Relaxed structures from a DFT study of these cases:
- a parallel bilayer of WSe2 in AbA BcB stacking; at -2% biaxial strain, sites lettered from the bottom, anions in capitals
- a parallel bilayer of WSe2 midway between AbA BcB and AbA CaC stacking; at -2% biaxial strain, sites lettered from the bottom, anions in capitals
- a parallel bilayer of WSe2 in AbA AbA stacking; at -2% biaxial strain, sites lettered from the bottom, anions in capitals
- a parallel bilayer of WSe2 sliding from AbA BcB to AbA CaC stacking; at -2% biaxial strain, sites lettered from the bottom, anions in capitals
- a parallel bilayer of WSe2 with its upper layer shifted 1/6 of the cell's long diagonal from AbA AbA stacking; at -2% biaxial strain, sites lettered from the bottom, anions in capitals
- a parallel bilayer of WSe2 with its upper layer shifted 5/12 of the cell's long diagonal from AbA AbA stacking; at -2% biaxial strain, sites lettered from the bottom, anions in capitals

They can include metastable forms, forms that only their symmetry keeps from distorting, and reference structures, such as a clean host or a free molecule. Many lattices were held, and may come from another functional.

A free-standing sheet (4 Se and 2 W atoms), relaxed in r2SCAN+rVV10:
6
Lattice="2.8034 -1.6186 0 2.8034 1.6186 0 0 0 24" pbc="T T F"
Se 0 0 6.684
W 1.869 0 8.375
Se 0 0 10.068
Se 0 0 13.932
W 1.869 0 15.625
Se 0 0 17.316

A free-standing sheet (4 Se and 2 W atoms), relaxed in r2SCAN+rVV10 with the layers' lateral shift held:
6
Lattice="2.8034 -1.6186 0 2.8034 1.6186 0 0 0 24" pbc="T T F"
Se 0.002 0 6.8
W 1.869 0 8.491
Se 5.604 0 10.184
Se 0.937 0 13.816
W 2.803 0 15.509
Se 0.932 0 17.2

A free-standing sheet (4 Se and 2 W atoms), relaxed in r2SCAN+rVV10:
6
Lattice="2.8034 -1.6186 0 2.8034 1.6186 0 0 0 24" pbc="T T F"
Se 0 0 6.959
W 1.869 0 8.65
Se 0 0 10.343
Se 1.869 0 13.658
W 3.738 0 15.349
Se 1.869 0 17.041

A free-standing sheet (4 Se and 2 W atoms), relaxed in r2SCAN+rVV10 with the layers' lateral shift held:
6
Lattice="2.8034 -1.6186 0 2.8034 1.6186 0 0 0 24" pbc="T T F"
Se 5.606 0 6.934
W 1.869 0 8.626
Se 0.001 0 10.318
Se 2.335 0 13.682
W 4.205 0 15.374
Se 2.337 0 17.066

A free-standing sheet (4 Se and 2 W atoms), relaxed in r2SCAN+rVV10 with the layers' lateral shift held:
6
Lattice="2.8034 -1.6186 0 2.8034 1.6186 0 0 0 24" pbc="T T F"
Se 0 0 6.906
W 1.869 0 8.598
Se 0 0 10.29
Se 2.804 0 13.71
W 4.672 0 15.402
Se 2.803 0 17.094

A free-standing sheet (2 Se and 1 W atoms), relaxed in r2SCAN+rVV10:
3
Lattice="2.8034 -1.6186 0 2.8034 1.6186 0 0 0 24" pbc="T T F"
Se 0 0 10.309
W 1.869 0 12
Se 0 0 13.691

A free-standing sheet (2 Se and 1 W atoms), relaxed in r2SCAN+rVV10:
3
Lattice="2.7838 -1.6186 0 2.7838 1.6186 0 0 0 18" pbc="T T F"
Se 5.567 0 7.304
W 1.858 0 9
Se 5.567 0 10.696

A free-standing sheet (2 Se and 1 W atoms), relaxed in r2SCAN+rVV10:
3
Lattice="2.823 -1.6186 0 2.823 1.6186 0 0 0 18" pbc="T T F"
Se 0.001 0 7.313
W 1.88 0 9
Se 0.001 0 10.687

A free-standing sheet (4 Se and 2 W atoms), relaxed in rev-vdW-DF2:
6
Lattice="2.7998 -1.6165 0 2.7998 1.6165 0 0 0 25" pbc="T T F"
Se 0 0 7.181
W 1.867 0 8.893
Se 0 0 10.606
Se 0 0 14.394
W 1.867 0 16.107
Se 0 0 17.819

A free-standing sheet (4 Se and 2 W atoms), relaxed in rev-vdW-DF2 with the layers' lateral shift held:
6
Lattice="2.7998 -1.6165 0 2.7998 1.6165 0 0 0 25" pbc="T T F"
Se 0.003 0 7.292
W 1.867 0 9.003
Se 5.597 0 10.717
Se 0.936 0 14.283
W 2.8 0 15.997
Se 0.931 0 17.708

A free-standing sheet (4 Se and 2 W atoms), relaxed in rev-vdW-DF2:
6
Lattice="2.7998 -1.6165 0 2.7998 1.6165 0 0 0 25" pbc="T T F"
Se 0 0 7.465
W 1.867 0 9.177
Se 0 0 10.891
Se 1.867 0 14.11
W 3.733 0 15.823
Se 1.867 0 17.535

A free-standing sheet (4 Se and 2 W atoms), relaxed in rev-vdW-DF2 with the layers' lateral shift held:
6
Lattice="2.7998 -1.6165 0 2.7998 1.6165 0 0 0 25" pbc="T T F"
Se 5.598 0 7.434
W 1.866 0 9.145
Se 0.002 0 10.859
Se 2.332 0 14.141
W 4.2 0 15.854
Se 2.334 0 17.566

A free-standing sheet (4 Se and 2 W atoms), relaxed in rev-vdW-DF2 with the layers' lateral shift held:
6
Lattice="2.7998 -1.6165 0 2.7998 1.6165 0 0 0 25" pbc="T T F"
Se 0 0 7.413
W 1.867 0 9.124
Se 0 0 10.838
Se 2.8 0 14.162
W 4.666 0 15.876
Se 2.799 0 17.587

A free-standing sheet (2 Se and 1 W atoms), relaxed in rev-vdW-DF2:
3
Lattice="2.7998 -1.6165 0 2.7998 1.6165 0 0 0 25" pbc="T T F"
Se 0 0 10.789
W 1.867 0 12.5
Se 0 0 14.211

A free-standing sheet (2 Se and 1 W atoms), relaxed in rev-vdW-DF2:
3
Lattice="2.7802 -1.6165 0 2.7802 1.6165 0 0 0 18" pbc="T T F"
Se 5.56 0 7.284
W 1.855 0 9
Se 5.56 0 10.716

A free-standing sheet (2 Se and 1 W atoms), relaxed in rev-vdW-DF2:
3
Lattice="2.8194 -1.6165 0 2.8194 1.6165 0 0 0 18" pbc="T T F"
Se 0.001 0 7.293
W 1.878 0 9
Se 0.001 0 10.707

A free-standing sheet (4 Se and 2 W atoms), relaxed in optB86b-vdW:
6
Lattice="2.7979 -1.6154 0 2.7979 1.6154 0 0 0 25" pbc="T T F"
Se 0 0 7.177
W 1.865 0 8.889
Se 0 0 10.603
Se 0 0 14.397
W 1.865 0 16.111
Se 0 0 17.823

A free-standing sheet (4 Se and 2 W atoms), relaxed in optB86b-vdW with the layers' lateral shift held:
6
Lattice="2.7979 -1.6154 0 2.7979 1.6154 0 0 0 25" pbc="T T F"
Se 0.003 0 7.286
W 1.865 0 8.998
Se 5.593 0 10.713
Se 0.935 0 14.287
W 2.798 0 16.002
Se 0.93 0 17.714

A free-standing sheet (4 Se and 2 W atoms), relaxed in optB86b-vdW:
6
Lattice="2.7979 -1.6154 0 2.7979 1.6154 0 0 0 25" pbc="T T F"
Se 0 0 7.454
W 1.865 0 9.166
Se 0 0 10.881
Se 1.865 0 14.12
W 3.731 0 15.833
Se 1.865 0 17.546

A free-standing sheet (4 Se and 2 W atoms), relaxed in optB86b-vdW with the layers' lateral shift held:
6
Lattice="2.7979 -1.6154 0 2.7979 1.6154 0 0 0 25" pbc="T T F"
Se 5.594 0 7.427
W 1.865 0 9.139
Se 0.001 0 10.854
Se 2.331 0 14.147
W 4.197 0 15.86
Se 2.332 0 17.573

A free-standing sheet (4 Se and 2 W atoms), relaxed in optB86b-vdW with the layers' lateral shift held:
6
Lattice="2.7979 -1.6154 0 2.7979 1.6154 0 0 0 25" pbc="T T F"
Se 0 0 7.405
W 1.865 0 9.117
Se 0 0 10.832
Se 2.798 0 14.168
W 4.663 0 15.883
Se 2.797 0 17.595

A free-standing sheet (2 Se and 1 W atoms), relaxed in optB86b-vdW:
3
Lattice="2.7979 -1.6154 0 2.7979 1.6154 0 0 0 25" pbc="T T F"
Se 0 0 10.788
W 1.865 0 12.5
Se 0 0 14.212

A free-standing sheet (2 Se and 1 W atoms), relaxed in optB86b-vdW:
3
Lattice="2.7783 -1.6154 0 2.7783 1.6154 0 0 0 18" pbc="T T F"
Se 5.556 0 7.283
W 1.854 0 9
Se 5.556 0 10.717

A free-standing sheet (2 Se and 1 W atoms), relaxed in optB86b-vdW:
3
Lattice="2.8175 -1.6154 0 2.8175 1.6154 0 0 0 18" pbc="T T F"
Se 0.001 0 7.292
W 1.877 0 9
Se 0.001 0 10.708

A free-standing sheet (4 Se and 2 W atoms), relaxed in LDA:
6
Lattice="2.7604 -1.5937 0 2.7604 1.5937 0 0 0 24" pbc="T T F"
Se 0 0 6.696
W 1.84 0 8.393
Se 0 0 10.09
Se 0 0 13.91
W 1.84 0 15.607
Se 0 0 17.304

A free-standing sheet (4 Se and 2 W atoms), relaxed in LDA with the layers' lateral shift held:
6
Lattice="2.7604 -1.5937 0 2.7604 1.5937 0 0 0 24" pbc="T T F"
Se 0.002 0 6.833
W 1.84 0 8.529
Se 5.519 0 10.228
Se 0.922 0 13.772
W 2.76 0 15.47
Se 0.918 0 17.167

A free-standing sheet (4 Se and 2 W atoms), relaxed in LDA:
6
Lattice="2.7604 -1.5937 0 2.7604 1.5937 0 0 0 24" pbc="T T F"
Se 0 0 7.046
W 1.84 0 8.742
Se 0 0 10.441
Se 1.84 0 13.559
W 3.68 0 15.258
Se 1.84 0 16.954

A free-standing sheet (4 Se and 2 W atoms), relaxed in LDA with the layers' lateral shift held:
6
Lattice="2.7604 -1.5937 0 2.7604 1.5937 0 0 0 24" pbc="T T F"
Se 5.519 0 7.006
W 1.84 0 8.702
Se 0.002 0 10.402
Se 2.299 0 13.599
W 4.141 0 15.297
Se 2.301 0 16.994

A free-standing sheet (4 Se and 2 W atoms), relaxed in LDA with the layers' lateral shift held:
6
Lattice="2.7604 -1.5937 0 2.7604 1.5937 0 0 0 24" pbc="T T F"
Se 5.52 0 6.976
W 1.84 0 8.673
Se 0.001 0 10.372
Se 2.761 0 13.628
W 4.601 0 15.327
Se 2.76 0 17.024

A free-standing sheet (2 Se and 1 W atoms), relaxed in LDA:
3
Lattice="2.7604 -1.5937 0 2.7604 1.5937 0 0 0 24" pbc="T T F"
Se 0 0 10.304
W 1.84 0 12
Se 0 0 13.696

A free-standing sheet (2 Se and 1 W atoms), relaxed in LDA:
3
Lattice="2.741 -1.5937 0 2.741 1.5937 0 0 0 18" pbc="T T F"
Se 5.481 0 7.299
W 1.829 0 9
Se 5.481 0 10.701

A free-standing sheet (2 Se and 1 W atoms), relaxed in LDA:
3
Lattice="2.7797 -1.5937 0 2.7797 1.5937 0 0 0 18" pbc="T T F"
Se 0.001 0 7.308
W 1.851 0 9
Se 0.001 0 10.692

A free-standing sheet (4 Se and 2 W atoms), relaxed in r2SCAN+rVV10 with the layers' lateral shift held:
6
Lattice="2.8034 -1.6186 0 2.8034 1.6186 0 0 0 24" pbc="T T F"
Se 2.803 1.616 6.866
W 1.869 0 8.557
Se 2.804 -1.615 10.25
Se 2.804 0.401 13.75
W 4.672 0.405 15.443
Se 2.803 0.408 17.134
